Relaxed structures from a DFT study of the ligand transfer F* + BCl3 → Cl* + BFCl2, which hands Cl to a top Zn atom (originally bonded to 4 F and 1 O; already with 1 Cl in place of as many F) on fluorinated wurtzite ZnO(10-10), with 11.9 F per nm²

They can include metastable forms and reference structures, such as a clean host or a free molecule. Learned potentials proposed many of the starting structures, and made any amorphous part.

A slab (BCl4F31O48Zn64), relaxed in r2SCAN+rVV10 with the first 72 atoms held:
148
Lattice="12.232 0 0 -5.4269 10.9622 0 0 0 30" pbc="T T F"
F 7.604 2.604 6
F 3.189 5.344 6
F -1.225 8.085 6
F 6.592 10.825 6
F 5.708 0.108 6.566
F 1.293 2.848 6.566
F 9.11 5.589 6.566
F 4.696 8.329 6.566
Zn 0.763 1.065 7.164
Zn 8.58 3.806 7.164
Zn 4.166 6.546 7.164
Zn -0.249 9.287 7.164
Zn 6.806 1.475 7.353
Zn 2.391 4.216 7.353
Zn -2.023 6.957 7.353
Zn 5.794 9.697 7.353
O 2.419 0.333 7.753
O 10.237 3.073 7.753
O 5.822 5.814 7.753
O 1.407 8.554 7.753
F 8.484 0.379 7.923
F 4.069 3.119 7.923
F -0.345 5.86 7.923
F 7.472 8.6 7.923
O 11.643 0.29 8.563
Zn 10.093 1.431 8.645
O 7.228 3.031 8.563
Zn 5.678 4.171 8.645
O 2.813 5.771 8.563
Zn 1.264 6.912 8.645
O -1.601 8.512 8.563
Zn -3.151 9.652 8.645
Zn 3.641 1.34 8.679
Zn -0.774 4.081 8.679
Zn 7.043 6.822 8.679
Zn 2.629 9.562 8.679
F 5.519 0.695 8.988
F 1.105 3.436 8.988
F 8.922 6.176 8.988
F 4.507 8.917 8.988
Zn 12.2 0.006 10.413
Zn 7.785 2.747 10.413
Zn 3.371 5.487 10.413
Zn -1.044 8.228 10.413
O 9.46 1.704 10.505
O 5.045 4.444 10.505
O 0.63 7.185 10.505
O -3.784 9.925 10.505
O 3.331 1.725 10.573
O -1.083 4.466 10.573
O 6.734 7.206 10.573
O 2.319 9.947 10.573
Zn 6.114 0.017 10.766
Zn 1.699 2.757 10.766
Zn -2.716 5.498 10.766
Zn 5.102 8.238 10.766
Zn 9.171 0.023 11.44
Zn 10.832 2.724 11.447
Zn 4.756 2.763 11.44
Zn 0.342 5.504 11.44
Zn 6.417 5.465 11.447
Zn -4.073 8.244 11.44
Zn 2.002 8.205 11.447
Zn -2.412 10.946 11.447
O 0.27 1.677 11.48
O 6.446 1.766 11.519
O 8.087 4.417 11.48
O 2.031 4.507 11.519
O -2.384 7.247 11.519
O 3.673 7.158 11.48
O -0.742 9.898 11.48
O 5.433 9.988 11.519
O 2.49 0.272 13.345
O 8.663 0.401 13.288
Zn 0.806 1.298 13.329
O 4.237 3.139 13.308
O 10.296 3.055 13.334
O 5.89 5.78 13.348
O -0.139 5.897 13.324
Zn 4.202 6.797 13.342
O 1.452 8.501 13.35
O 7.669 8.589 13.32
Zn 6.972 1.4 13.375
Zn 8.6 4.082 13.357
Zn 2.571 4.178 13.383
Zn -1.84 6.888 13.379
Zn -0.222 9.552 13.355
Zn 5.996 9.613 13.37
Zn 3.918 1.38 14.038
Zn -0.485 4.126 14.009
Zn 2.915 9.588 13.972
Zn 7.338 6.833 14.087
O 5.543 0.336 14.22
O 1.134 3.063 14.155
O 8.985 5.813 14.237
O 4.542 8.557 14.188
O 11.671 0.33 14.325
O 7.227 3.078 14.297
O 2.82 5.856 14.34
Zn 10.002 1.377 14.381
Zn 5.562 4.124 14.444
O -1.536 8.533 14.377
Zn -3.224 9.567 14.432
Zn 1.145 6.881 14.502
F 2.31 10.266 15.716
F 3.3 2 15.825
F -1.003 4.857 15.799
F 6.685 7.549 15.832
Zn 1.423 2.65 16.032
Zn 4.804 8.188 16.083
Zn 0.453 10.93 16.127
Zn 0.078 0.038 16.173
O 9.414 1.712 16.215
Zn 7.858 2.841 16.157
Zn 9.309 5.429 16.166
Zn 3.396 5.607 16.218
O 4.908 4.426 16.262
Zn -0.95 8.288 16.258
O -3.802 9.874 16.271
O 0.642 7.169 16.459
F 1.759 4.48 16.677
F 5.236 9.972 16.827
F 6.245 1.778 16.856
O 7.838 4.565 16.853
F -2.584 7.247 16.876
O 0.223 1.701 17.047
O 3.551 7.275 17.086
O -0.787 9.961 17.077
Zn 9.013 0.153 17.344
Zn 4.57 2.856 17.462
Zn 0.147 5.535 17.475
Zn 7.984 8.328 17.487
Zn 10.785 2.341 17.64
Zn 6.269 5.249 17.635
Zn 1.965 8.103 17.727
Zn -2.449 10.67 17.67
F 2.268 10.022 18.103
F 3.476 1.502 18.269
F 6.83 7.009 18.271
Cl -1.654 4.397 18.501
F 9.931 1.043 18.784
F 5.364 4.004 18.811
F -3.425 9.459 18.825
F -0.592 7.029 19.161
Cl 1.447 5.318 19.46
B 0.364 6.807 20.146
Cl 1.554 8.255 20.066
Cl -0.269 6.473 21.764

A slab (BCl4F31O48Zn64), relaxed in r2SCAN+rVV10 with the first 72 atoms held:
148
Lattice="12.232 0 0 -5.4269 10.9622 0 0 0 30" pbc="T T F"
F 7.604 2.604 6
F 3.189 5.344 6
F -1.225 8.085 6
F 6.592 10.825 6
F 5.708 0.108 6.566
F 1.293 2.848 6.566
F 9.11 5.589 6.566
F 4.696 8.329 6.566
Zn 0.763 1.065 7.164
Zn 8.58 3.806 7.164
Zn 4.166 6.546 7.164
Zn -0.249 9.287 7.164
Zn 6.806 1.475 7.353
Zn 2.391 4.216 7.353
Zn -2.023 6.957 7.353
Zn 5.794 9.697 7.353
O 2.419 0.333 7.753
O 10.237 3.073 7.753
O 5.822 5.814 7.753
O 1.407 8.554 7.753
F 8.484 0.379 7.923
F 4.069 3.119 7.923
F -0.345 5.86 7.923
F 7.472 8.6 7.923
O 11.643 0.29 8.563
Zn 10.093 1.431 8.645
O 7.228 3.031 8.563
Zn 5.678 4.171 8.645
O 2.813 5.771 8.563
Zn 1.264 6.912 8.645
O -1.601 8.512 8.563
Zn -3.151 9.652 8.645
Zn 3.641 1.34 8.679
Zn -0.774 4.081 8.679
Zn 7.043 6.822 8.679
Zn 2.629 9.562 8.679
F 5.519 0.695 8.988
F 1.105 3.436 8.988
F 8.922 6.176 8.988
F 4.507 8.917 8.988
Zn 12.2 0.006 10.413
Zn 7.785 2.747 10.413
Zn 3.371 5.487 10.413
Zn -1.044 8.228 10.413
O 9.46 1.704 10.505
O 5.045 4.444 10.505
O 0.63 7.185 10.505
O -3.784 9.925 10.505
O 3.331 1.725 10.573
O -1.083 4.466 10.573
O 6.734 7.206 10.573
O 2.319 9.947 10.573
Zn 6.114 0.017 10.766
Zn 1.699 2.757 10.766
Zn -2.716 5.498 10.766
Zn 5.102 8.238 10.766
Zn 9.171 0.023 11.44
Zn 10.832 2.724 11.447
Zn 4.756 2.763 11.44
Zn 0.342 5.504 11.44
Zn 6.417 5.465 11.447
Zn -4.073 8.244 11.44
Zn 2.002 8.205 11.447
Zn -2.412 10.946 11.447
O 0.27 1.677 11.48
O 6.446 1.766 11.519
O 8.087 4.417 11.48
O 2.031 4.507 11.519
O -2.384 7.247 11.519
O 3.673 7.158 11.48
O -0.742 9.898 11.48
O 5.433 9.988 11.519
O 2.482 0.287 13.343
O 8.662 0.388 13.306
Zn 0.801 1.323 13.342
O 10.302 3.032 13.344
O 4.243 3.133 13.307
Zn 8.613 4.06 13.347
O 5.89 5.779 13.346
O -0.152 5.879 13.319
Zn 4.198 6.801 13.345
O 7.671 8.601 13.316
Zn -0.215 9.548 13.348
Zn 6.985 1.407 13.369
Zn 2.568 4.158 13.376
Zn -1.838 6.892 13.378
O 1.464 8.506 13.351
Zn 6 9.629 13.365
Zn -0.501 4.125 14.047
Zn 7.352 6.835 14.049
Zn 2.903 9.594 14.033
Zn 3.91 1.381 14.05
O 5.549 0.345 14.198
O 1.134 3.078 14.198
O 8.983 5.795 14.213
O 4.546 8.569 14.171
O 11.672 0.337 14.328
O 7.253 3.07 14.323
O 2.831 5.827 14.335
O -1.549 8.549 14.348
Zn 9.993 1.368 14.415
Zn 5.582 4.109 14.421
Zn -3.227 9.583 14.435
Zn 1.153 6.86 14.469
F 3.292 2.023 15.833
F 6.743 7.535 15.813
F 2.297 10.236 15.825
F -1.029 4.781 15.851
Zn 4.873 8.198 16.049
Zn 1.416 2.707 16.089
Zn 9.311 5.406 16.127
Zn 0.425 10.939 16.092
Zn 0.066 0.077 16.181
Zn 7.874 2.804 16.185
Zn 3.466 5.546 16.185
Zn -0.936 8.283 16.226
O 9.409 1.642 16.264
O 4.994 4.386 16.261
O -3.815 9.904 16.275
O 0.632 7.159 16.362
F -2.625 7.256 16.745
F 6.265 1.742 16.89
F 1.834 4.484 16.857
F 5.265 9.963 16.856
O 7.971 4.487 16.984
O 3.669 7.214 17.011
O -0.83 9.976 17.013
O 0.199 1.73 17.061
Zn 9 0.069 17.436
Zn 7.991 8.325 17.435
Zn 4.594 2.847 17.476
Zn 6.347 5.209 17.64
Zn 0.259 5.625 17.577
Zn -2.463 10.701 17.647
Zn 10.752 2.365 17.668
Zn 2.054 7.942 17.694
F 3.469 1.514 18.276
F 6.895 6.981 18.258
F 2.447 9.742 18.278
Cl -1.338 4.404 18.674
F 9.864 1.088 18.824
F 5.41 3.983 18.817
F -3.432 9.452 18.824
F -1.402 7.753 19.027
Cl 1.41 6.54 19.363
B -1.689 8.417 20.142
Cl -0.857 9.923 20.442
Cl -2.704 7.652 21.323

A slab (BCl4F31O48Zn64), relaxed in r2SCAN+rVV10 with the first 72 atoms held:
148
Lattice="12.232 0 0 -5.4269 10.9622 0 0 0 30" pbc="T T F"
F 7.604 2.604 6
F 3.189 5.344 6
F -1.225 8.085 6
F 6.592 10.825 6
F 5.708 0.108 6.566
F 1.293 2.848 6.566
F 9.11 5.589 6.566
F 4.696 8.329 6.566
Zn 0.763 1.065 7.164
Zn 8.58 3.806 7.164
Zn 4.166 6.546 7.164
Zn -0.249 9.287 7.164
Zn 6.806 1.475 7.353
Zn 2.391 4.216 7.353
Zn -2.023 6.957 7.353
Zn 5.794 9.697 7.353
O 2.419 0.333 7.753
O 10.237 3.073 7.753
O 5.822 5.814 7.753
O 1.407 8.554 7.753
F 8.484 0.379 7.923
F 4.069 3.119 7.923
F -0.345 5.86 7.923
F 7.472 8.6 7.923
O 11.643 0.29 8.563
Zn 10.093 1.431 8.645
O 7.228 3.031 8.563
Zn 5.678 4.171 8.645
O 2.813 5.771 8.563
Zn 1.264 6.912 8.645
O -1.601 8.512 8.563
Zn -3.151 9.652 8.645
Zn 3.641 1.34 8.679
Zn -0.774 4.081 8.679
Zn 7.043 6.822 8.679
Zn 2.629 9.562 8.679
F 5.519 0.695 8.988
F 1.105 3.436 8.988
F 8.922 6.176 8.988
F 4.507 8.917 8.988
Zn 12.2 0.006 10.413
Zn 7.785 2.747 10.413
Zn 3.371 5.487 10.413
Zn -1.044 8.228 10.413
O 9.46 1.704 10.505
O 5.045 4.444 10.505
O 0.63 7.185 10.505
O -3.784 9.925 10.505
O 3.331 1.725 10.573
O -1.083 4.466 10.573
O 6.734 7.206 10.573
O 2.319 9.947 10.573
Zn 6.114 0.017 10.766
Zn 1.699 2.757 10.766
Zn -2.716 5.498 10.766
Zn 5.102 8.238 10.766
Zn 9.171 0.023 11.44
Zn 10.832 2.724 11.447
Zn 4.756 2.763 11.44
Zn 0.342 5.504 11.44
Zn 6.417 5.465 11.447
Zn -4.073 8.244 11.44
Zn 2.002 8.205 11.447
Zn -2.412 10.946 11.447
O 0.27 1.677 11.48
O 6.446 1.766 11.519
O 8.087 4.417 11.48
O 2.031 4.507 11.519
O -2.384 7.247 11.519
O 3.673 7.158 11.48
O -0.742 9.898 11.48
O 5.433 9.988 11.519
O 2.487 0.295 13.343
O 8.653 0.383 13.324
Zn 0.792 1.309 13.337
O 10.291 3.017 13.347
O 4.275 3.134 13.328
O -0.148 5.863 13.331
Zn 4.229 6.812 13.339
O 7.668 8.609 13.309
Zn -0.201 9.553 13.337
Zn 6.976 1.419 13.385
Zn 8.598 4.049 13.351
Zn 2.586 4.139 13.368
O 5.901 5.755 13.363
Zn -1.828 6.873 13.358
O 1.466 8.504 13.351
Zn 6.011 9.661 13.354
Zn -0.487 4.092 14.03
Zn 7.332 6.85 14.037
Zn 2.92 9.577 14.046
Zn 3.899 1.399 14.073
O 4.583 8.588 14.13
O 5.532 0.339 14.209
O 1.145 3.052 14.165
O 8.97 5.814 14.189
O 2.875 5.81 14.278
O -1.581 8.559 14.293
O 11.69 0.333 14.371
Zn 9.994 1.356 14.444
O 7.25 3.075 14.354
Zn 1.218 6.829 14.429
Zn -3.252 9.601 14.415
Zn 5.573 4.111 14.515
F -1.109 4.71 15.832
F 6.778 7.567 15.829
F 3.308 2.024 15.877
F 2.241 10.111 15.86
Zn 4.943 8.257 16.032
Zn 1.454 2.695 16.072
Zn 9.233 5.421 16.079
Zn -1.01 8.266 16.115
Zn 0.366 10.96 16.1
Zn 0.146 0.07 16.219
Zn 7.85 2.791 16.238
Zn 3.51 5.6 16.177
O 9.402 1.625 16.295
O 0.568 7.158 16.316
O -3.735 9.878 16.297
O 4.984 4.419 16.375
F 1.718 4.605 16.475
O 3.444 7.407 16.634
F 6.24 1.737 16.815
F -2.544 7.192 16.845
F 5.321 9.981 16.912
O 0.203 1.757 17.036
O 7.998 4.475 17.023
O -0.626 9.794 17.122
Zn 0.196 5.558 17.335
Zn 1.904 8.261 17.28
Zn 9.046 0.095 17.511
Zn 8.051 8.304 17.476
Zn 10.776 2.408 17.67
Zn 4.552 2.89 17.666
Zn -2.311 10.515 17.703
Zn 6.379 5.151 17.799
F 3.727 1.253 18.284
F 7 6.95 18.279
F 2.496 9.749 18.329
Cl -1.111 4.445 18.741
F 1.773 6.296 18.696
F 5.894 3.602 18.842
F 9.905 1.162 18.862
F -3.297 9.33 18.851
Cl 2.662 3.782 19.129
Cl 4.364 6.321 19.411
B 2.668 5.622 19.636
Cl 2.027 5.808 21.293
